Relaxed structures from a DFT study of the aqueous cleavage of the Si-N bond of Si(OH)3-NHSiH3 (a cluster model of silicon nitride) by H2F3⁻; 3 further explicit waters

They can include metastable forms and fragments. Learned potentials proposed many of the starting structures.

The reactants' complex (3 F, 15 H, 1 N, 6 O and 2 Si atoms, charge -1, singlet), relaxed in B3LYP-D4 in a continuum of water:
27
pbc="F F F"
O -1 0.746 0.965
Si 0.356 -0.091 1.334
O 0.094 -1.421 2.251
O 1.073 -0.633 -0.053
N 1.304 0.999 2.245
Si 1.188 2.727 2.303
F -0.536 -3.768 1.002
F -0.704 1.813 -2.811
F -2.081 0.599 -1.411
O -2.264 -1.913 -2.216
O -0.016 -2.865 -1.128
O 1.739 1.331 -1.748
H -1.416 0.654 0.069
H -0.153 -2.275 1.831
H 1.35 0.071 -0.704
H 2.074 0.595 2.779
H 1.165 3.317 0.939
H 2.378 3.232 3.031
H -0.034 3.197 3.008
H -1.347 1.262 -2.18
H 0.884 1.58 -2.166
H -3.058 -2.301 -1.817
H -2.255 -0.97 -1.912
H 0.452 -2.032 -0.855
H -0.322 -3.405 0.016
H -0.866 -2.552 -1.555
H 1.992 2.103 -1.218

The products' complex (3 F, 15 H, 1 N, 6 O and 2 Si atoms, charge -1, singlet), relaxed in B3LYP-D4 in a continuum of water:
27
pbc="F F F"
O 1.912 -0.842 1.506
Si 0.486 -1.581 1.703
O 0.438 -3.008 0.923
O -0.814 -0.666 1.39
N 0.837 2.337 -0.511
Si 0.943 2.953 1.194
F 0.434 -1.876 3.293
F 2.244 0.157 -0.775
F -1.892 -0.864 -0.913
O 0.443 -1.11 -2.302
O -1.823 -3.451 -0.472
O -1.795 1.726 -1.268
H 2.096 -0.449 0.591
H -0.393 -3.254 0.43
H -1.253 -0.724 0.488
H 1.187 3.021 -1.194
H 0.278 4.271 1.208
H 0.248 1.968 2.038
H 2.381 3.056 1.51
H -0.4 -1.014 -1.808
H -1.898 0.746 -1.138
H -1.946 -2.502 -0.738
H 1.117 -0.656 -1.744
H -1.647 -3.927 -1.297
H 1.416 1.443 -0.648
H -0.155 2.113 -0.793
H -2.444 2.132 -0.673

An intermediate (3 F, 15 H, 1 N, 6 O and 2 Si atoms, charge -1, singlet), relaxed in B3LYP-D4 in a continuum of water:
27
pbc="F F F"
O -0.809 3.043 -0.296
Si -0.152 1.529 -0.547
O 1.404 1.189 0
O -1.116 0.294 -1.073
N -0.743 1.105 1.292
Si 0.233 1.746 2.659
F 0.42 1.937 -2.109
F -0.758 -1.693 1.773
F -1.724 -3.068 0.202
O 1.69 -1.542 0.631
O 0.47 -2.911 -1.489
O -0.451 -1.113 -3.333
H -0.703 3.645 -1.047
H 2.1 1.379 -0.647
H -0.92 -0.06 -1.972
H -1.715 1.424 1.371
H 1.316 0.785 2.935
H 0.756 3.081 2.31
H -0.664 1.85 3.834
H -0.797 0.07 1.389
H -1.293 -2.421 0.947
H 0.857 -1.648 1.144
H 1.693 -0.587 0.409
H 1.018 -2.417 -0.833
H -0.357 -3.08 -0.991
H -0.05 -1.792 -2.729
H 0.295 -0.746 -3.83
